Relaxed structures from a DFT study of Bi on Se's site in free-standing monolayer 2H-WSe2

They can include metastable forms and reference structures, such as a clean host or a free molecule. Learned potentials proposed many of the starting structures, and made any amorphous part.

A slab (BiSe71W36, charge +2, net moment 1 μB), relaxed in r2SCAN+rVV10:
108
Lattice="19.7951 0 0 -9.8975 17.143 0 0 0 19" pbc="T T F"
Se -0.001 1.898 7.528
Se 3.288 1.916 7.584
Se 6.599 1.905 7.584
Se 9.897 1.904 7.587
Se 13.196 1.906 7.582
Se 16.508 1.916 7.584
Se -1.662 4.756 7.572
Se 1.661 4.752 7.577
Se 4.951 4.76 7.587
Se 8.247 4.762 7.582
Se 11.548 4.761 7.58
Se 14.842 4.761 7.584
Se -3.299 7.624 7.575
Se 0 7.615 7.585
Se 3.3 7.622 7.579
Se 6.601 7.618 7.581
Se 9.896 7.615 7.583
Se 13.194 7.619 7.578
Se -4.949 10.474 7.581
Se -1.65 10.479 7.575
Se 1.653 10.478 7.576
Se 4.949 10.473 7.584
Se 8.246 10.474 7.578
Se 11.549 10.473 7.577
Se -6.596 13.33 7.576
Se -3.297 13.335 7.577
Se 0.001 13.334 7.584
Se 3.3 13.336 7.578
Se 6.598 13.33 7.578
Se 9.897 13.324 7.583
Se -8.258 16.183 7.577
Se -4.952 16.191 7.587
Se -1.651 16.194 7.579
Se 1.653 16.193 7.579
Se 4.953 16.191 7.586
Se 8.261 16.187 7.58
W 0.008 0.049 9.233
W 3.28 0.003 9.243
W 16.514 0.005 9.243
W -1.584 2.844 9.228
W 1.582 2.833 9.227
W -3.303 5.72 9.245
W -0.002 5.69 9.239
W 3.301 5.719 9.249
W 13.193 5.718 9.247
W -1.653 8.578 9.245
W 1.652 8.576 9.247
W 8.248 8.573 9.249
W 11.546 8.572 9.247
W 14.846 8.566 9.246
W -6.601 11.43 9.247
W -3.298 11.431 9.245
W 0.002 11.422 9.246
W 3.298 11.432 9.247
W 6.601 11.429 9.249
W 9.898 11.416 9.247
W -4.948 14.278 9.247
W -1.652 14.292 9.248
W 1.653 14.29 9.248
W 4.951 14.279 9.248
W 8.249 14.279 9.248
W 11.549 14.277 9.246
W 0.002 17.138 9.249
W 6.6 0.001 9.251
W 13.196 0.003 9.25
W 4.95 2.856 9.253
W 8.246 2.861 9.253
W 11.549 2.86 9.251
W 14.846 2.858 9.251
W 6.6 5.716 9.25
W 9.899 5.708 9.25
W 4.95 8.565 9.25
Se 3.276 1.901 10.902
Se 6.599 1.902 10.921
Se 9.898 1.902 10.916
Se 13.197 1.904 10.92
Se 16.519 1.905 10.901
Se -1.645 4.76 10.906
Se 1.64 4.755 10.905
Se 4.95 4.763 10.919
Se 8.248 4.763 10.92
Se 11.549 4.763 10.919
Se 14.843 4.765 10.915
Se -3.297 7.624 10.915
Se -0.001 7.61 10.903
Se 3.297 7.624 10.918
Se 6.601 7.62 10.919
Se 9.897 7.617 10.914
Se 13.195 7.621 10.916
Se -4.949 10.475 10.911
Se -1.649 10.479 10.915
Se 1.651 10.478 10.916
Se 4.948 10.475 10.913
Se 8.247 10.475 10.918
Se 11.55 10.473 10.916
Se -6.596 13.33 10.917
Se -3.297 13.333 10.916
Se 0 13.332 10.91
Se 3.299 13.335 10.917
Se 6.599 13.331 10.918
Se 9.898 13.322 10.913
Se -8.251 16.191 10.908
Se -4.957 16.19 10.909
Se -1.65 16.191 10.919
Se 1.653 16.19 10.919
Se 4.957 16.192 10.909
Se 8.256 16.197 10.906
Bi -0.001 1.901 11.472

A slab (BiSe71W36, charge +1), relaxed in r2SCAN+rVV10:
108
Lattice="19.7951 0 0 -9.8975 17.143 0 0 0 19" pbc="T T F"
Se -0.012 1.88 7.555
Se 3.266 1.906 7.611
Se 6.589 1.905 7.604
Se 9.897 1.907 7.61
Se 13.207 1.906 7.607
Se 16.527 1.91 7.618
Se -1.67 4.775 7.554
Se 1.662 4.764 7.569
Se 4.946 4.753 7.605
Se 8.243 4.755 7.603
Se 11.546 4.755 7.601
Se 14.841 4.756 7.598
Se -3.305 7.632 7.574
Se 0.001 7.629 7.585
Se 3.304 7.627 7.583
Se 6.599 7.611 7.593
Se 9.894 7.607 7.595
Se 13.192 7.614 7.585
Se -4.948 10.476 7.582
Se -1.647 10.489 7.575
Se 1.655 10.488 7.581
Se 4.95 10.475 7.592
Se 8.245 10.467 7.587
Se 11.547 10.465 7.582
Se -6.593 13.325 7.583
Se -3.294 13.339 7.584
Se 0.005 13.344 7.594
Se 3.304 13.342 7.594
Se 6.599 13.331 7.594
Se 9.896 13.314 7.583
Se -8.25 16.168 7.579
Se -4.949 16.192 7.596
Se -1.649 16.2 7.6
Se 1.658 16.2 7.605
Se 4.958 16.196 7.605
Se 8.259 16.182 7.602
W -1.556 2.918 9.233
W 1.539 2.875 9.22
W -3.294 5.729 9.244
W -0.013 5.693 9.233
W -1.658 8.588 9.241
W 1.657 8.585 9.247
W 14.843 8.57 9.248
W -3.296 11.433 9.247
W 0.002 11.43 9.25
W 13.196 11.421 9.247
W 11.545 14.265 9.247
W 0.033 0.006 9.27
W 6.594 0.001 9.268
W 9.9 0 9.271
W 13.207 0.004 9.274
W 4.937 2.851 9.272
W 8.24 2.856 9.274
W 11.553 2.856 9.274
W 14.854 2.861 9.272
W 3.289 5.724 9.253
W 6.594 5.713 9.265
W 9.896 5.706 9.267
W 13.196 5.718 9.26
W 4.949 8.567 9.257
W 8.246 8.566 9.258
W 11.547 8.566 9.254
W 3.3 11.433 9.255
W 6.601 11.424 9.257
W 9.9 11.411 9.252
W -4.946 14.279 9.252
W -1.651 14.29 9.259
W 1.655 14.29 9.263
W 4.954 14.286 9.264
W 8.259 14.266 9.257
W -6.628 17.105 9.256
W 6.622 17.12 9.267
Se 3.233 1.889 10.894
Se 6.586 1.9 10.94
Se 9.897 1.904 10.938
Se 13.209 1.907 10.942
Se 16.557 1.913 10.901
Se -1.644 4.796 10.923
Se 1.622 4.776 10.91
Se 4.935 4.762 10.928
Se 8.243 4.762 10.935
Se 11.551 4.765 10.933
Se 14.853 4.773 10.923
Se -3.298 7.634 10.912
Se -0.003 7.62 10.894
Se 3.293 7.629 10.921
Se 6.596 7.619 10.928
Se 9.898 7.617 10.924
Se 13.198 7.623 10.922
Se -4.947 10.476 10.912
Se -1.649 10.482 10.915
Se 1.649 10.482 10.919
Se 4.949 10.475 10.921
Se 8.249 10.47 10.923
Se 11.551 10.469 10.919
Se -6.595 13.321 10.914
Se -3.299 13.331 10.921
Se 0 13.332 10.921
Se 3.302 13.333 10.928
Se 6.604 13.326 10.926
Se 9.903 13.31 10.919
Se -8.242 16.151 10.935
Se -4.957 16.182 10.922
Se -1.652 16.188 10.932
Se 1.655 16.191 10.935
Se 4.96 16.188 10.935
Se 8.268 16.169 10.928
Bi -0.004 1.878 11.446

A slab (BiSe71W36, charge +1, net moment 2 μB), relaxed in r2SCAN+rVV10:
108
Lattice="19.7951 0 0 -9.8975 17.143 0 0 0 19" pbc="T T F"
Se 0.001 1.904 7.549
Se 3.295 1.913 7.579
Se 6.599 1.904 7.581
Se 9.897 1.905 7.584
Se 13.196 1.904 7.58
Se 16.5 1.913 7.578
Se -1.655 4.754 7.578
Se 1.655 4.754 7.578
Se 4.952 4.763 7.585
Se 8.249 4.762 7.582
Se 11.547 4.762 7.581
Se 14.844 4.763 7.585
Se -3.3 7.62 7.58
Se 0.001 7.615 7.586
Se 3.301 7.62 7.58
Se 6.6 7.619 7.581
Se 9.898 7.619 7.584
Se 13.197 7.619 7.581
Se -4.949 10.475 7.585
Se -1.649 10.475 7.579
Se 1.651 10.475 7.579
Se 4.95 10.476 7.584
Se 8.249 10.475 7.581
Se 11.548 10.475 7.582
Se -6.597 13.332 7.581
Se -3.299 13.333 7.58
Se 0 13.333 7.583
Se 3.3 13.333 7.579
Se 6.599 13.332 7.58
Se 9.898 13.329 7.585
Se -8.258 16.189 7.58
Se -4.952 16.192 7.588
Se -1.65 16.191 7.58
Se 1.65 16.191 7.579
Se 4.952 16.192 7.586
Se 8.258 16.189 7.579
W -0.001 0.044 9.233
W 3.285 0.008 9.246
W 6.601 0.002 9.249
W 13.194 0.001 9.247
W 16.511 0.008 9.244
W -1.611 2.834 9.232
W 1.612 2.836 9.233
W 4.951 2.857 9.248
W 8.246 2.858 9.25
W 11.55 2.858 9.249
W 14.845 2.856 9.247
W -3.3 5.716 9.247
W 0 5.698 9.244
W 3.301 5.716 9.247
W 6.602 5.716 9.248
W 9.898 5.712 9.249
W 13.194 5.716 9.248
W -4.949 8.568 9.249
W -1.652 8.573 9.247
W 1.654 8.573 9.247
W 4.95 8.569 9.249
W 8.247 8.572 9.249
W 11.549 8.572 9.249
W -6.6 11.429 9.25
W -3.296 11.429 9.247
W 0.001 11.425 9.246
W 3.298 11.43 9.246
W 6.602 11.429 9.249
W 9.898 11.424 9.249
W -8.247 14.283 9.248
W -4.948 14.282 9.249
W -1.652 14.287 9.247
W 1.653 14.287 9.246
W 4.95 14.282 9.247
W 8.248 14.283 9.248
W 0 17.141 9.247
Se 3.29 1.904 10.908
Se 6.599 1.903 10.916
Se 9.898 1.904 10.913
Se 13.197 1.903 10.916
Se 16.505 1.903 10.908
Se -1.644 4.755 10.907
Se 1.645 4.755 10.908
Se 4.952 4.764 10.913
Se 8.249 4.762 10.916
Se 11.547 4.761 10.916
Se 14.844 4.763 10.913
Se -3.298 7.62 10.915
Se 0.001 7.614 10.907
Se 3.299 7.621 10.915
Se 6.6 7.619 10.916
Se 9.898 7.619 10.913
Se 13.197 7.619 10.916
Se -4.948 10.476 10.912
Se -1.648 10.476 10.914
Se 1.65 10.476 10.914
Se 4.949 10.476 10.912
Se 8.248 10.475 10.916
Se 11.548 10.475 10.916
Se -6.597 13.333 10.917
Se -3.298 13.333 10.915
Se 0.001 13.333 10.909
Se 3.299 13.334 10.914
Se 6.597 13.333 10.916
Se 9.898 13.329 10.913
Se -8.252 16.199 10.908
Se -4.953 16.193 10.908
Se -1.649 16.19 10.915
Se 1.65 16.189 10.914
Se 4.954 16.193 10.907
Se 8.251 16.199 10.908
Bi 0.002 1.906 11.451

A slab (BiSe71W36, net moment 1 μB), relaxed in r2SCAN+rVV10:
108
Lattice="19.7951 0 0 -9.8975 17.143 0 0 0 19" pbc="T T F"
Se -0.001 1.89 7.618
Se 3.278 1.904 7.613
Se 6.591 1.905 7.602
Se 9.898 1.905 7.603
Se 13.205 1.904 7.603
Se 16.519 1.905 7.615
Se -1.653 4.769 7.58
Se 1.652 4.767 7.582
Se 4.946 4.756 7.599
Se 8.246 4.756 7.598
Se 11.549 4.755 7.598
Se 14.848 4.756 7.597
Se -3.301 7.624 7.583
Se 0.001 7.624 7.587
Se 3.301 7.622 7.585
Se 6.598 7.613 7.589
Se 9.897 7.611 7.59
Se 13.197 7.613 7.587
Se -4.947 10.476 7.584
Se -1.649 10.483 7.582
Se 1.651 10.483 7.583
Se 4.949 10.476 7.587
Se 8.247 10.47 7.586
Se 11.548 10.47 7.584
Se -6.595 13.33 7.588
Se -3.298 13.339 7.589
Se 0.001 13.341 7.591
Se 3.3 13.339 7.591
Se 6.597 13.331 7.591
Se 9.898 13.323 7.586
Se -8.247 16.182 7.599
Se -4.953 16.195 7.601
Se -1.651 16.197 7.599
Se 1.653 16.196 7.6
Se 4.956 16.195 7.604
Se 8.251 16.185 7.603
W -4.949 8.572 9.25
W -1.652 8.581 9.247
W 1.653 8.58 9.249
W -6.597 11.424 9.25
W -3.298 11.431 9.25
W 6.596 0.001 9.267
W 9.898 0 9.266
W 13.201 0.001 9.268
W -1.605 2.894 9.258
W 1.604 2.887 9.256
W 4.943 2.856 9.267
W 8.244 2.855 9.268
W 11.552 2.855 9.267
W 14.852 2.858 9.267
W -3.295 5.723 9.252
W -0.002 5.712 9.252
W 3.294 5.722 9.254
W 6.596 5.713 9.26
W 9.898 5.71 9.26
W 13.199 5.714 9.258
W 4.949 8.571 9.252
W 8.247 8.567 9.253
W 11.548 8.567 9.252
W 0.001 11.432 9.25
W 3.299 11.431 9.252
W 6.598 11.424 9.252
W 9.898 11.418 9.25
W -4.947 14.283 9.257
W -1.65 14.287 9.258
W 1.651 14.288 9.259
W 4.949 14.284 9.26
W 8.251 14.27 9.256
W 11.547 14.27 9.254
W -9.89 17.128 9.284
W -6.612 17.123 9.27
W 6.613 17.126 9.272
Se 3.269 1.902 10.919
Se 6.591 1.904 10.934
Se 9.898 1.904 10.931
Se 13.204 1.905 10.934
Se 16.526 1.906 10.921
Se -1.642 4.788 10.93
Se 1.639 4.784 10.928
Se 4.943 4.766 10.924
Se 8.246 4.763 10.927
Se 11.55 4.763 10.927
Se 14.852 4.768 10.923
Se -3.298 7.628 10.915
Se 0 7.629 10.909
Se 3.297 7.627 10.918
Se 6.597 7.62 10.92
Se 9.898 7.618 10.92
Se 13.199 7.621 10.919
Se -4.947 10.476 10.914
Se -1.649 10.481 10.915
Se 1.649 10.48 10.916
Se 4.948 10.475 10.917
Se 8.248 10.47 10.917
Se 11.549 10.47 10.916
Se -6.596 13.323 10.919
Se -3.298 13.33 10.921
Se 0 13.332 10.92
Se 3.3 13.331 10.923
Se 6.598 13.324 10.921
Se 9.899 13.316 10.919
Se -8.243 16.16 10.94
Se -4.949 16.183 10.929
Se -1.65 16.188 10.928
Se 1.651 16.189 10.929
Se 4.951 16.185 10.931
Se 8.25 16.163 10.939
Bi -0.001 1.879 11.42

A slab (BiSe71W36, charge +1, net moment 2 μB), relaxed in HSE06:
108
Lattice="19.7233 0 0 -9.8616 17.0809 0 0 0 19" pbc="T T F"
Se 0 1.898 7.542
Se 3.284 1.908 7.576
Se 6.577 1.899 7.583
Se 9.862 1.9 7.587
Se 13.147 1.899 7.584
Se 16.439 1.909 7.577
Se -1.651 4.737 7.577
Se 1.651 4.737 7.577
Se 4.935 4.747 7.587
Se 8.22 4.746 7.585
Se 11.504 4.746 7.585
Se 14.789 4.747 7.588
Se -3.289 7.592 7.584
Se 0 7.588 7.588
Se 3.29 7.593 7.583
Se 6.576 7.592 7.585
Se 9.862 7.592 7.588
Se 13.147 7.592 7.586
Se -4.932 10.437 7.587
Se -1.644 10.438 7.583
Se 1.644 10.438 7.583
Se 4.932 10.438 7.588
Se 8.218 10.437 7.585
Se 11.505 10.437 7.585
Se -6.575 13.282 7.583
Se -3.288 13.285 7.583
Se 0 13.285 7.586
Se 3.288 13.285 7.583
Se 6.574 13.283 7.583
Se 9.862 13.281 7.587
Se -8.229 16.13 7.576
Se -4.933 16.133 7.587
Se -1.643 16.133 7.583
Se 1.644 16.133 7.583
Se 4.934 16.134 7.588
Se 8.228 16.13 7.577
W 0 0.044 9.224
W 3.271 0.009 9.239
W 6.576 0.003 9.246
W 9.862 -0.001 9.247
W 13.147 0.003 9.247
W 16.453 0.01 9.24
W -1.606 2.825 9.224
W 1.606 2.825 9.224
W 4.932 2.847 9.245
W 8.216 2.849 9.248
W 11.507 2.849 9.249
W 14.792 2.847 9.246
W -3.288 5.694 9.246
W 0 5.674 9.24
W 3.288 5.694 9.245
W 6.578 5.696 9.248
W 9.862 5.693 9.25
W 13.145 5.696 9.249
W -1.647 8.54 9.247
W 1.647 8.54 9.247
W 4.932 8.538 9.249
W 8.217 8.541 9.25
W 11.506 8.541 9.25
W 14.792 8.538 9.249
W -3.286 11.388 9.247
W 0 11.384 9.246
W 3.286 11.388 9.247
W 6.577 11.388 9.249
W 9.862 11.383 9.249
W 13.146 11.388 9.249
W -8.218 14.233 9.245
W -4.932 14.231 9.246
W -1.646 14.236 9.246
W 1.646 14.235 9.246
W 4.932 14.231 9.247
W 8.218 14.234 9.246
Se 3.277 1.895 10.9
Se 6.574 1.897 10.91
Se 9.862 1.898 10.909
Se 13.149 1.897 10.912
Se 16.447 1.895 10.902
Se -1.636 4.737 10.902
Se 1.637 4.737 10.901
Se 4.934 4.746 10.909
Se 8.219 4.745 10.913
Se 11.504 4.745 10.913
Se 14.79 4.746 10.909
Se -3.287 7.592 10.912
Se 0 7.584 10.901
Se 3.287 7.591 10.911
Se 6.575 7.592 10.913
Se 9.862 7.592 10.911
Se 13.148 7.592 10.913
Se -4.931 10.439 10.909
Se -1.643 10.438 10.91
Se 1.643 10.438 10.91
Se 4.931 10.438 10.909
Se 8.218 10.438 10.913
Se 11.506 10.438 10.913
Se -6.574 13.286 10.911
Se -3.287 13.286 10.909
Se 0 13.285 10.907
Se 3.287 13.286 10.91
Se 6.574 13.286 10.911
Se 9.862 13.282 10.909
Se -8.221 16.143 10.901
Se -4.937 16.136 10.9
Se -1.644 16.132 10.909
Se 1.644 16.132 10.91
Se 4.937 16.135 10.901
Se 8.221 16.142 10.901
Bi 0.001 1.898 11.458

A slab (BiSe71W36, charge +1), relaxed in HSE06:
108
Lattice="19.7233 0 0 -9.8616 17.0809 0 0 0 19" pbc="T T F"
Se -0.001 1.872 7.545
Se 3.246 1.902 7.617
Se 6.558 1.901 7.614
Se 9.862 1.902 7.618
Se 13.165 1.901 7.614
Se 16.477 1.902 7.617
Se 4.929 4.734 7.607
Se 8.215 4.735 7.609
Se 11.508 4.735 7.609
Se 14.793 4.734 7.606
Se -1.663 4.754 7.554
Se 1.662 4.753 7.554
Se -3.295 7.602 7.578
Se 0 7.607 7.578
Se 3.294 7.602 7.578
Se 6.576 7.581 7.592
Se 9.861 7.576 7.598
Se 13.147 7.581 7.592
Se -4.931 10.437 7.587
Se 4.932 10.437 7.587
Se 8.217 10.424 7.586
Se 11.507 10.424 7.586
Se -1.645 10.453 7.578
Se 1.646 10.453 7.578
Se -6.573 13.278 7.588
Se -3.287 13.294 7.59
Se 0 13.3 7.595
Se 3.288 13.294 7.591
Se 6.573 13.278 7.589
Se 9.862 13.262 7.582
Se -8.227 16.114 7.589
Se -4.938 16.137 7.604
Se -1.648 16.144 7.608
Se 1.649 16.144 7.608
Se 4.939 16.138 7.604
Se 8.227 16.114 7.589
W -1.528 2.899 9.215
W 1.527 2.897 9.214
W -3.275 5.706 9.246
W -0.001 5.675 9.223
W 3.274 5.705 9.246
W 4.932 8.538 9.25
W 14.791 8.538 9.25
W -1.652 8.555 9.238
W 1.651 8.555 9.238
W -3.287 11.392 9.248
W 0 11.392 9.246
W 3.287 11.392 9.248
W 6.577 11.38 9.249
W 9.862 11.369 9.248
W 13.147 11.38 9.249
W 8.227 14.213 9.248
W 11.497 14.213 9.247
W 0 0.004 9.268
W 6.563 0.004 9.272
W 9.862 0.002 9.273
W 13.161 0.004 9.273
W 4.909 2.845 9.275
W 8.207 2.845 9.278
W 11.516 2.845 9.278
W 14.814 2.846 9.275
W 6.57 5.693 9.264
W 9.861 5.684 9.269
W 13.153 5.693 9.264
W 8.216 8.532 9.255
W 11.507 8.532 9.255
W -4.934 14.231 9.256
W -1.648 14.239 9.26
W 1.648 14.239 9.26
W 4.934 14.232 9.256
W -6.611 17.048 9.26
W 6.611 17.049 9.26
Se 3.201 1.891 10.893
Se 6.554 1.897 10.94
Se 9.862 1.898 10.936
Se 13.169 1.897 10.94
Se 16.521 1.892 10.894
Se 8.212 4.746 10.933
Se 11.511 4.746 10.933
Se -1.62 4.776 10.908
Se 1.618 4.775 10.908
Se 4.915 4.752 10.923
Se 14.808 4.752 10.923
Se -3.282 7.605 10.909
Se 0 7.595 10.883
Se 3.282 7.605 10.909
Se 6.57 7.593 10.921
Se 9.862 7.589 10.921
Se 13.153 7.593 10.921
Se -4.93 10.438 10.91
Se -1.642 10.444 10.908
Se 1.642 10.444 10.908
Se 4.93 10.438 10.91
Se 8.217 10.429 10.915
Se 11.507 10.429 10.915
Se -6.577 13.274 10.913
Se -3.29 13.284 10.918
Se 0 13.285 10.915
Se 3.291 13.284 10.918
Se 6.577 13.274 10.913
Se 9.862 13.259 10.913
Se -8.227 16.094 10.927
Se -4.946 16.126 10.923
Se -1.649 16.131 10.93
Se 1.649 16.131 10.93
Se 4.946 16.126 10.923
Se 8.228 16.095 10.928
Bi 0 1.861 11.455

A slab (BiSe71W36, charge +1), relaxed in HSE06:
108
Lattice="19.7233 0 0 -9.8616 17.0809 0 0 0 19" pbc="T T F"
Se 0 1.898 7.547
Se 3.283 1.909 7.575
Se 6.576 1.899 7.578
Se 9.863 1.9 7.583
Se 13.149 1.9 7.582
Se 16.443 1.91 7.582
Se -1.651 4.733 7.582
Se 1.65 4.737 7.577
Se 4.934 4.748 7.584
Se 8.22 4.746 7.58
Se 11.505 4.745 7.581
Se 14.79 4.746 7.586
Se -3.289 7.59 7.582
Se 0 7.587 7.586
Se 3.289 7.593 7.579
Se 6.576 7.592 7.579
Se 9.862 7.591 7.582
Se 13.148 7.591 7.581
Se -4.932 10.436 7.582
Se -1.644 10.437 7.578
Se 1.644 10.437 7.578
Se 4.932 10.437 7.582
Se 8.218 10.436 7.579
Se 11.505 10.436 7.579
Se -6.574 13.282 7.577
Se -3.288 13.284 7.577
Se 0 13.285 7.581
Se 3.288 13.285 7.578
Se 6.574 13.283 7.578
Se 9.861 13.281 7.583
Se -8.228 16.129 7.572
Se -4.934 16.134 7.583
Se -1.643 16.133 7.577
Se 1.644 16.133 7.578
Se 4.935 16.134 7.586
Se 8.227 16.129 7.574
W -0.002 0.037 9.222
W 3.272 0.009 9.236
W 6.576 0.003 9.241
W 9.862 -0.001 9.242
W 13.147 0.002 9.244
W 16.45 0.012 9.24
W -1.6 2.823 9.235
W 1.606 2.829 9.225
W 4.933 2.847 9.242
W 8.216 2.848 9.244
W 11.507 2.849 9.245
W 14.792 2.849 9.247
W -0.002 5.675 9.241
W 3.288 5.696 9.243
W 6.579 5.696 9.244
W 9.862 5.692 9.244
W 13.146 5.696 9.246
W 16.434 5.693 9.247
W -1.646 8.542 9.243
W 1.648 8.541 9.243
W 4.932 8.538 9.244
W 8.217 8.541 9.243
W 11.507 8.541 9.244
W 14.792 8.538 9.245
W -6.577 11.388 9.243
W -3.286 11.387 9.241
W 0 11.384 9.241
W 3.286 11.388 9.242
W 6.577 11.388 9.243
W 9.861 11.382 9.242
W -8.216 14.232 9.24
W -4.932 14.23 9.241
W -1.646 14.236 9.24
W 1.646 14.236 9.241
W 4.933 14.23 9.242
W 8.216 14.232 9.242
Se 3.279 1.895 10.898
Se 6.575 1.897 10.907
Se 9.861 1.897 10.905
Se 13.148 1.897 10.909
Se 16.444 1.894 10.905
Se -1.636 4.74 10.905
Se 1.637 4.739 10.901
Se 4.935 4.747 10.905
Se 8.219 4.745 10.907
Se 11.504 4.745 10.909
Se 14.788 4.747 10.909
Se -3.287 7.593 10.909
Se 0 7.587 10.899
Se 3.288 7.593 10.908
Se 6.576 7.592 10.908
Se 9.862 7.592 10.905
Se 13.148 7.593 10.909
Se -4.931 10.439 10.904
Se -1.643 10.439 10.906
Se 1.643 10.439 10.905
Se 4.931 10.439 10.904
Se 8.218 10.437 10.907
Se 11.506 10.437 10.907
Se -6.573 13.285 10.906
Se -3.287 13.286 10.904
Se 0 13.285 10.901
Se 3.287 13.286 10.905
Se 6.573 13.284 10.907
Se 9.862 13.281 10.903
Se -8.22 16.139 10.897
Se -4.936 16.135 10.896
Se -1.644 16.131 10.904
Se 1.643 16.131 10.906
Se 4.936 16.134 10.899
Se 8.22 16.14 10.899
Bi 0 1.898 11.453

A slab (BiSe71W36, net moment 1 μB), relaxed in HSE06:
108
Lattice="19.7233 0 0 -9.8616 17.0809 0 0 0 19" pbc="T T F"
Se -0.001 1.885 7.616
Se 3.264 1.899 7.613
Se 6.566 1.898 7.602
Se 9.862 1.899 7.603
Se 13.158 1.898 7.603
Se 16.46 1.899 7.616
Se 4.928 4.739 7.599
Se 8.216 4.739 7.598
Se 11.507 4.739 7.598
Se 14.795 4.739 7.599
Se -1.648 4.752 7.581
Se 1.646 4.751 7.582
Se -3.289 7.596 7.586
Se 0 7.598 7.587
Se 3.289 7.596 7.587
Se 6.574 7.586 7.591
Se 9.861 7.584 7.592
Se 13.149 7.586 7.59
Se -4.93 10.438 7.587
Se -1.643 10.446 7.585
Se 1.645 10.446 7.585
Se 4.93 10.438 7.588
Se 8.216 10.431 7.588
Se 11.506 10.431 7.587
Se -6.572 13.281 7.59
Se -3.287 13.29 7.59
Se 0.001 13.293 7.592
Se 3.289 13.291 7.592
Se 6.573 13.283 7.592
Se 9.861 13.274 7.588
Se -8.22 16.124 7.6
Se -4.937 16.136 7.602
Se -1.646 16.138 7.599
Se 1.648 16.138 7.6
Se 4.94 16.138 7.605
Se 8.222 16.126 7.604
W -0.002 5.694 9.248
W -4.931 8.541 9.249
W -1.646 8.549 9.246
W 1.646 8.549 9.247
W -3.286 11.39 9.249
W 0 11.391 9.249
W 9.862 11.376 9.249
W 13.15 11.382 9.249
W 6.571 0.001 9.263
W 9.862 0.001 9.261
W 13.154 0.002 9.264
W 4.924 2.846 9.264
W 8.213 2.845 9.263
W 11.51 2.845 9.263
W 14.799 2.848 9.265
W -1.599 2.884 9.255
W 1.598 2.879 9.251
W -3.283 5.702 9.251
W 3.282 5.701 9.252
W 6.572 5.693 9.257
W 9.861 5.689 9.257
W 13.151 5.693 9.256
W 4.931 8.54 9.25
W 8.217 8.535 9.251
W 11.506 8.535 9.251
W 3.287 11.39 9.25
W 6.574 11.383 9.25
W -4.93 14.232 9.255
W -1.644 14.236 9.255
W 1.645 14.236 9.256
W 4.932 14.233 9.257
W 8.22 14.219 9.253
W 11.505 14.218 9.251
W -6.59 17.062 9.266
W 6.591 17.066 9.27
W 9.867 17.066 9.281
Se 3.256 1.896 10.913
Se 6.567 1.897 10.926
Se 9.862 1.898 10.923
Se 13.156 1.899 10.927
Se 16.466 1.9 10.916
Se 4.925 4.749 10.918
Se 8.216 4.745 10.92
Se 11.507 4.746 10.92
Se -1.635 4.773 10.924
Se 1.632 4.769 10.921
Se 14.798 4.751 10.918
Se -3.286 7.601 10.911
Se 0 7.602 10.904
Se 3.285 7.6 10.912
Se 6.573 7.592 10.915
Se 9.862 7.59 10.914
Se 13.151 7.593 10.914
Se -4.929 10.438 10.91
Se -1.643 10.443 10.91
Se 1.643 10.443 10.911
Se 4.93 10.438 10.911
Se 8.217 10.432 10.912
Se 11.507 10.432 10.911
Se -6.572 13.275 10.913
Se -3.287 13.283 10.915
Se 0 13.285 10.914
Se 3.288 13.284 10.916
Se 6.574 13.276 10.915
Se 9.863 13.267 10.913
Se -8.213 16.1 10.933
Se -4.932 16.126 10.921
Se -1.645 16.131 10.921
Se 1.645 16.131 10.922
Se 4.934 16.127 10.924
Se 8.219 16.103 10.933
Bi -0.001 1.87 11.419
